Relaxed structures: amorphous Hf65Zr35 oxynitride with 40% N

A learned potential made each cell by melting and quenching, and DFT then relaxed it at 0 K.

A cell of the glass, with its volume free (Hf25N26O39Zr14), relaxed in r2SCAN+rVV10:
104
Lattice="11.0205 0 0 0 11.0205 0 0 0 11.0205" pbc="T T T"
N 0.271 1.789 0.049
Hf 4.016 9.661 0
Hf 9.426 0.556 0.062
Hf 0.899 9.445 0.333
Zr 6.229 2.038 0.402
O 2.365 3.293 0.41
N 6.263 4.112 0.375
Hf 7.164 9.052 0.426
N 7.009 7.043 0.496
N 9.415 4.447 0.668
O 7.464 0.402 0.944
N 2.429 10.7 1.099
Hf 4.983 6.905 1.239
O 1.22 5.633 1.293
N 3.084 7.912 1.253
O 10.515 10.493 1.501
N 5.328 9.145 1.642
N 4.07 4.893 1.808
O 9.338 1.644 2.085
O 0.428 3.285 2.115
O 0.724 8.417 2.163
Hf 2.458 3.737 2.411
Hf 9.451 3.659 2.535
O 7.918 9.427 2.49
Hf 0.435 1.15 2.566
O 9.541 7.23 2.56
O 6.151 2.238 2.672
Hf 5.798 4.377 2.834
Zr 2.803 9.196 2.846
Zr 7.643 0.544 3.077
O 7.775 4.763 3.094
Hf 0.645 6.503 3.059
Zr 9.967 9.156 3.117
O 2.365 1.86 3.201
N 5.419 6.655 3.361
Zr 6.131 8.697 3.568
N 10.297 5.062 3.882
N 1.961 4.938 3.969
N 1.126 10.376 3.978
Hf 8.645 6.26 4.087
N 2.208 7.57 4.237
O 9.269 10.799 4.2
O 4.284 9.171 4.328
N 11.008 2.058 4.419
O 6.276 10.829 4.398
Hf 3.61 5.986 4.541
O 7.89 2.027 4.583
N 5.025 4.035 4.702
O 10.504 7.97 4.739
O 7.605 7.877 4.868
Hf 5.747 2.081 5.03
Hf 0.548 4.02 5.149
Hf 1.912 1.096 5.229
O 4.028 1.021 5.292
Zr 1.133 8.814 5.483
Hf 9.512 1.213 5.634
O 8.584 5.755 6.105
Hf 4.529 10.067 6.127
O 1.962 2.875 6.254
O 2.454 10.451 6.358
O 3.433 5.535 6.509
O 0.201 0.656 6.774
N 0.581 5.209 6.809
N 6.084 2.715 6.949
O 9.565 2.953 6.886
Hf 7.66 7.441 6.9
Zr 5.241 4.639 7.005
O 6.14 8.934 6.981
O 8.184 0.654 7.139
O 3.596 8.613 7.349
O 5.33 0.182 7.517
O 0.54 8.69 7.498
O 8.618 9.106 7.549
Zr 9.788 5.017 7.67
N 6.124 6.364 7.742
Hf 2.076 4.177 7.883
Hf 7.785 2.454 8.096
Zr 2.023 9.884 8.361
Zr 7.094 10.338 8.364
N 4.135 3.806 8.54
Zr 0.022 1.632 8.578
O 9.178 6.805 8.555
Hf 4.714 1.731 8.669
Hf 4.86 7.705 8.666
O 2.04 2.093 8.784
O 8.091 4.308 8.877
Hf 10.032 8.655 8.943
O 10.998 3.725 8.953
O 3.454 0.074 9.432
N 6.611 1.407 9.44
O 9.22 1.642 9.434
N 0.385 10.569 9.625
O 1.916 5.064 9.755
N 5.758 9.247 9.805
N 2.618 8.656 9.854
N 8.677 9.776 10.149
N 4.256 6.398 10.265
O 0.214 7.728 10.422
Zr 4.125 4.281 10.634
Hf 2.322 1.328 10.747
Zr 7.796 5.281 10.712
Hf 2.162 6.817 10.735
N 4.367 2.032 10.808
Zr 0.33 3.953 11.019

A cell of the glass, with its volume free (Hf24N24O36Zr12), relaxed in r2SCAN+rVV10:
96
Lattice="10.7499 0 0 0 10.7499 0 0 0 10.7499" pbc="T T T"
Hf 1.117 5.897 0.141
N 0.623 8.449 0.197
O 0.739 1.147 0.342
N 5.326 4.628 0.285
O 6.409 9.914 0.291
O 5.681 7.244 0.492
O 2.871 5.092 0.58
O 3.115 7.653 0.566
Hf 4.622 9.095 0.577
N 8.39 0.988 0.73
N 10.539 4.18 0.839
O 8.796 8.591 1.034
Hf 6.965 2.5 1.322
Hf 3.795 3.509 1.366
Zr 9.981 2.204 1.452
Zr 2.117 0.221 1.594
Zr 6.191 5.836 1.849
Zr 7.646 10.121 1.9
O 8.167 5.998 1.959
N 0.832 6.523 2.127
Hf 10.438 8.292 2.232
N 3.372 1.592 2.339
O 5.754 3.678 2.617
Hf 9.822 5.104 2.576
Hf 2.636 7.652 2.569
N 4.043 9.47 2.609
O 6.363 0.958 2.69
N 8.55 3.178 2.688
O 1.331 9.323 2.773
N 4.501 6.471 2.943
N 0.427 1.458 3.028
O 2.816 4.095 3.222
O 6.747 8.884 3.3
O 9.229 9.808 3.317
Hf 4.543 0.63 3.733
N 9.767 7.075 3.987
Hf 1.513 2.775 4.173
Zr 7.042 3.145 4.348
O 0.063 4.36 4.268
Hf 5.119 8.076 4.277
Hf 9.961 0.592 4.487
Hf 3.646 5.391 4.505
O 6.707 6.692 4.487
N 2.957 7.461 4.696
Zr 8.192 8.135 4.676
N 2.963 1.507 5.117
N 5.646 1.806 5.216
N 8.346 1.655 5.268
O 5.217 9.911 5.395
N 5.286 4.506 5.451
O 8.133 4.352 5.612
Zr 9.913 5.749 5.65
N 0.297 10.011 5.667
O 0.269 2.014 5.792
Hf 1.51 8.312 5.883
O 8.21 9.76 5.989
O 2.616 4.264 6.057
Hf 6.775 0.464 6.294
Hf 4.215 2.85 6.287
O 8.356 6.917 6.431
O 5.35 7.464 6.389
Hf 6.57 5.778 6.522
N 0.73 6.637 6.537
Zr 1.792 0.562 6.567
Zr 9.145 2.794 6.877
O 10.403 4.393 7.241
N 2.662 9.422 7.24
Hf 4.663 9.066 7.418
Zr 9.711 10.062 7.549
Zr 1.581 5.221 7.634
O 8.112 1.179 7.806
O 2.742 1.863 7.939
N 5.644 0.002 8.119
O 5.09 2.825 8.058
O 7.878 4.241 8.116
O 0.472 0.579 8.182
O 0.196 8.663 8.333
O 5.51 5.6 8.425
O 9.914 2.488 8.998
N 8.436 9.509 8.991
N 2.31 6.556 9.069
O 4.382 8.254 9.216
Hf 4.281 1.233 9.353
Zr 1.186 2.127 9.413
Hf 6.264 3.851 9.356
O 1.045 4.203 9.357
Hf 2.065 8.634 9.426
Hf 7.348 0.354 9.605
Hf 9.493 4.317 9.6
O 10.001 6.244 9.701
Hf 9.638 8.178 9.949
Hf 4.269 6.244 10.044
N 5.919 1.902 10.356
N 3.2 10.389 10.444
O 3.064 2.531 10.46
O 7.892 3.774 10.677

A cell of the glass, with its volume free (Hf25N26O39Zr14), relaxed in r2SCAN+rVV10:
104
Lattice="10.9311 0 0 0 10.9311 0 0 0 10.9311" pbc="T T T"
O 10.738 2.74 0.051
O 1.146 10.029 0.084
N 2.318 5.09 0.262
Hf 8.868 4.669 0.516
N 5.379 6.8 0.453
N 3.892 2.73 0.613
Hf 4.34 4.983 0.606
O 4.234 10.809 0.583
O 6.421 9.305 0.79
O 2.558 8.052 1.141
Hf 4.417 8.714 1.214
Hf 8.077 10.544 1.205
O 6.007 3.985 1.404
O 9.974 0.622 1.52
Hf 7.219 7.357 1.482
O 1.554 1.886 1.645
Hf 1.331 6.228 1.649
Zr 10.764 9.139 1.605
O 8.515 3.051 1.916
Zr 3.5 1.221 1.972
N 10.626 4.834 2.066
Hf 10.524 2.671 2.156
N 7.901 5.662 2.381
N 8.674 8.684 2.396
N 0.089 7.48 2.712
O 5.083 7.529 3.017
O 4.765 10.301 2.994
O 7.866 0.171 3.129
Hf 7.043 3.894 3.096
O 4.934 2.124 3.202
N 0.745 9.956 3.263
Hf 9.595 6.197 3.411
O 2.482 6.623 3.358
O 3.413 4.202 3.846
Hf 6.13 0.704 4.026
O 2.592 1.183 4.135
N 10.655 2.524 4.225
Hf 1.263 8.211 4.288
O 5.903 5.047 4.397
Hf 4.023 5.938 4.413
Hf 5.01 8.9 4.443
Zr 8.743 9.54 4.401
Hf 0.607 0.634 4.522
O 7.219 2.365 4.488
N 8.84 4.656 5.035
O 0.194 6.254 5.008
Hf 3.601 2.635 5.064
O 8.443 7.389 5.085
N 6.772 9.795 5.131
N 3.143 8.879 5.347
N 9.59 0.235 5.492
Zr 0.196 4.266 5.479
Zr 8.913 2.154 5.583
N 4.939 0.892 5.711
Zr 7.269 5.831 5.73
N 10.777 8.744 5.654
O 5.608 7.464 5.836
O 1.893 3.333 5.981
O 3.216 6.006 6.253
N 1.216 0.418 6.467
Hf 3.183 10.734 6.594
O 4.758 3.694 6.69
Hf 9.981 7.149 6.678
O 10.348 3.004 6.994
Zr 6.745 9.018 7.098
Hf 5.596 1.936 7.319
Zr 3.58 7.828 7.265
Zr 10.776 10.019 7.291
O 3.277 1.678 7.36
N 7.668 2.554 7.358
O 10.78 5.381 7.375
O 8.757 8.922 7.46
O 4.765 9.588 7.591
N 7.902 6.022 7.724
Hf 1.279 2.159 7.775
O 2.207 9.403 8.01
O 6.863 10.917 8.045
Hf 3.729 4.853 8.074
O 4.989 6.619 8.108
Zr 8.901 4.247 8.193
N 10.821 7.875 8.473
N 10.154 0.76 8.634
N 1.943 3.982 8.745
O 2.55 6.763 8.741
Zr 8.191 1.269 8.965
O 5.122 1.446 9.204
Hf 0.791 5.806 9.203
O 6.805 8.466 9.177
Hf 6.351 6.301 9.535
Hf 8.971 8.193 9.53
O 1.683 1.391 9.62
N 5.078 4.531 9.678
O 10.04 4.956 9.82
Zr 5.553 10.345 9.834
N 7.858 3.491 9.939
Zr 1.996 8.547 9.992
O 4.043 8.864 10.062
Hf 10.906 0.669 10.56
Zr 5.956 2.632 10.719
N 8.16 6.648 10.745
N 9.405 9.748 10.696
N 7.081 0.82 10.766
Hf 1.979 3.081 10.787
O 0.534 7.195 10.877

A cell of the glass, with its volume free (Hf25N26O39Zr14), relaxed in r2SCAN+rVV10:
104
Lattice="10.9949 0 0 0 10.9949 0 0 0 10.9949" pbc="T T T"
Hf 6.324 6.143 0.111
N 10.179 1.231 0.192
O 7.934 7.703 0.214
N 1.625 4.909 0.273
Hf 1.56 8.39 0.266
O 7.321 2.11 0.456
O 4.668 2.393 0.456
N 5.17 10.455 0.627
O 10.653 7.59 0.655
N 9.878 4.671 0.827
N 7.958 10.659 0.828
Hf 3.447 0.654 0.878
O 4.99 7.373 1.113
Zr 3.324 5.801 1.29
N 2.416 9.926 1.364
Zr 8.164 3.758 1.488
N 2.407 2.585 1.582
Hf 6.399 0.706 1.949
N 7.398 5.702 1.897
Hf 9.32 6.651 1.883
Zr 9.534 0.632 1.994
O 2.229 7.42 2.022
Zr 0.559 3.935 2.052
Zr 4.439 9.072 2.076
O 9.633 2.6 2.542
O 4.822 4.968 2.529
N 4.358 0.821 2.847
O 6.368 2.696 2.819
Hf 4.11 2.961 2.835
O 2.264 4.915 2.887
O 0.193 0.194 3.017
O 6.215 9.703 2.973
N 10.639 5.691 3.154
O 8.737 8.002 3.322
Hf 1.67 9.83 3.385
O 7.909 0.652 3.45
Hf 6.393 5.5 3.76
Hf 1.352 6.561 3.831
O 8.206 4.388 3.93
N 3.61 9.197 3.96
O 0.662 3.346 4.145
Zr 7.376 8.906 4.351
O 0.799 8.42 4.45
Hf 7.581 2.344 4.63
N 3.683 2.866 4.794
Zr 4.01 0.311 4.853
Zr 0.245 1.331 4.888
Hf 9.993 4.424 4.878
O 3.123 6.184 4.868
N 6.089 7.34 4.858
N 2.002 0.059 5.038
O 6.17 4.127 5.205
Hf 4.029 7.812 5.446
N 9.473 2.449 5.566
Hf 2.238 4.038 5.58
O 0.699 5.667 5.607
N 10.324 10.686 5.757
N 6.437 1.46 6.038
O 7.372 9.561 6.439
O 4.656 9.693 6.427
Hf 0.952 9.592 6.46
N 1.212 2.47 6.611
Hf 5.109 3.183 6.568
O 4.137 1.294 6.741
O 2.423 8.203 6.783
N 9.691 4.727 6.928
O 8.107 6.728 7.003
O 3.509 4.54 7.093
Hf 9.172 10.181 7.32
Hf 10.763 6.479 7.385
Zr 6.521 7.787 7.446
Hf 10.305 2.729 7.522
O 4.547 7.13 7.505
Zr 5.816 0.116 7.565
N 10.42 8.564 7.676
Zr 2.622 1.457 8.039
O 6.37 3.929 8.051
N 1.749 10.554 8.088
N 9.85 0.861 8.437
Zr 8.107 5.106 8.381
Hf 3.49 9.2 8.354
O 1.306 5.701 8.468
Hf 3.321 5.982 8.735
O 4.168 0.053 8.814
O 5.719 9.18 8.817
O 4.028 2.775 8.925
O 6.666 1.331 9.044
O 9.308 3.523 9.197
N 9.765 6.282 9.242
O 6.719 6.655 9.17
O 0.975 2.954 9.278
N 8.263 9.782 9.271
Zr 0.421 0.491 9.799
N 2.875 7.798 9.825
Hf 5.852 3.003 9.914
Hf 9.624 8.242 9.86
Hf 10.892 4.702 10.022
Hf 8.44 0.875 10.075
O 2.338 1.172 10.237
O 0.199 9.535 10.275
N 4.327 5.084 10.438
O 7.206 4.43 10.547
Hf 2.735 3.261 10.616
Zr 6.779 9.358 10.711

A cell of the glass, with its volume free (Hf25N26O39Zr14), relaxed in r2SCAN+rVV10:
104
Lattice="10.9501 0 0 0 10.9501 0 0 0 10.9501" pbc="T T T"
N 7.895 1.186 0.007
O 3.942 7.418 0.17
N 2.26 3.258 0.39
O 10.778 10.94 0.707
O 4.818 4.521 0.761
Hf 1.311 1.665 1.402
O 10.237 8.241 1.525
O 2.266 5.799 1.595
Zr 9.104 0.839 1.716
Hf 8.137 8.183 1.676
O 3.319 9.473 1.69
N 8.584 6.045 1.762
Zr 0.301 6.504 1.792
Zr 0.899 9.474 1.831
O 6.839 3.142 1.945
Hf 6.396 5.601 1.918
Hf 3.294 4.158 2.024
N 6.122 7.627 2.198
O 8.017 10.145 2.23
O 10.503 2.382 2.254
Zr 3.557 7.439 2.252
O 4.66 1.114 2.385
O 1.86 0.167 2.84
N 1.534 7.869 3.048
N 2.001 2.938 3.097
O 4.399 5.707 3.067
N 10.44 10.403 3.286
Hf 6.167 1.876 3.402
Hf 3.885 10.576 3.402
N 10.941 5.509 3.541
O 8.275 1.357 3.68
O 4.673 3.308 3.769
O 8.361 8.029 3.773
Hf 0.14 3.52 3.924
O 6.871 5.261 3.905
Hf 8.834 5.82 3.886
O 4.13 8.582 3.934
Zr 6.125 8.443 4.207
Hf 8.727 10.029 4.303
N 5.961 10.622 4.264
Zr 0.826 10.622 4.797
Hf 3.015 2.591 4.85
N 9.309 4.005 4.951
Zr 4.988 5.151 5.057
N 2.996 0.587 5.168
Zr 1.436 7.287 5.27
O 10.816 1.433 5.408
O 6.529 2.092 5.63
Zr 8.618 2.256 5.646
O 5.628 7.077 5.705
O 10.244 9.453 5.713
O 1.304 3.495 5.771
N 3.151 6.303 5.761
O 8.923 6.48 5.822
O 7.374 8.982 5.894
O 8.41 0.239 6.095
N 2.051 9.06 6.055
N 3.962 3.747 6.226
Hf 6.345 10.867 6.331
O 6.439 4.809 6.629
O 4.908 9.508 6.797
Hf 9.934 5.082 6.882
Hf 7.275 6.758 6.993
N 0.636 6.279 7.122
Zr 3.176 10.613 7.09
Hf 3.996 7.682 7.182
Hf 0.542 2.043 7.349
Hf 2.514 4.862 7.346
O 9.612 3.035 7.392
Hf 5.581 3.165 7.501
Hf 9.323 9.784 7.487
O 5.027 1.032 7.688
O 8.342 8.117 8.095
O 8.596 5.591 8.243
N 10.181 0.613 8.341
N 2.03 0.934 8.278
O 7.324 10.418 8.312
N 1.278 3.629 8.526
N 5.677 7.141 8.455
N 2.959 6.473 8.621
O 3.013 9.117 8.625
O 10.934 9.09 8.591
N 7.078 2.587 8.827
N 4.232 3.958 8.896
Hf 1.082 7.386 9.034
Zr 9.058 2.131 9.436
Hf 6.776 8.631 9.351
Hf 6.265 0.682 9.665
Hf 3.07 2.3 9.692
Hf 0.678 10.791 9.679
Zr 4.619 5.83 9.85
Hf 0.523 4.059 10.335
N 5.485 9.878 10.309
O 0.228 1.935 10.419
Zr 8.764 5.809 10.382
N 0.158 6.147 10.444
O 4.902 1.909 10.533
N 9.381 3.877 10.463
N 6.748 5.379 10.642
Hf 3.562 9.41 10.617
O 8.081 7.973 10.652
O 1.412 8.901 10.725
O 2.46 0.441 10.856
Zr 6.506 3.327 10.864
